Relaxed crystal structures

Ca7Au3 (Pbca), relaxed in r2SCAN:
{"group": "Pbca", "cell": {"a": 6.728, "b": 20.609, "c": 18.022}, "sites": [["Ca", "8c", 0.0417, 0.2157, 0.1846], ["Ca", "8c", 0.0444, 0.125, 0.3746], ["Ca", "8c", 0.0599, 0.0294, 0.1891], ["Ca", "8c", 0.2149, 0.2157, 0.9778], ["Ca", "8c", 0.2408, 0.1275, 0.5823], ["Ca", "8c", 0.2509, 0.6271, 0.7873], ["Ca", "8c", 0.248, 0.0274, 0.9776], ["Au", "8c", 0.0262, 0.0207, 0.656], ["Au", "8c", 0.039, 0.7316, 0.6613], ["Au", "8c", 0.0386, 0.6164, 0.4401]]}

CaAu6 (C2/c), relaxed in r2SCAN:
{"group": "C2/c", "cell": {"a": 7.772, "b": 7.822, "c": 9.131, "beta": 101.03}, "sites": [["Ca", "4e", 0, 0.1914, 0.25], ["Au", "8f", 0.0985, 0.4338, 0.6347], ["Au", "8f", 0.1515, 0.1825, 0.87], ["Au", "8f", 0.1964, 0.0778, 0.5825]]}

Ca3Au5 (P-62m), relaxed in r2SCAN:
{"group": "P-62m", "cell": {"a": 7.27, "c": 3.979}, "sites": [["Ca", "3f", 0.3752, 0, 0], ["Au", "2d", "1/3", "2/3", 0.5], ["Au", "3g", 0.7677, 0, 0.5]]}

Ca2Au3 (Immm), relaxed in r2SCAN:
{"group": "Immm", "cell": {"a": 4.223, "b": 6.626, "c": 8.258}, "sites": [["Ca", "4i", 0, 0, 0.2842], ["Au", "2b", 0, 0.5, 0.5], ["Au", "4g", 0, 0.2905, 0]]}
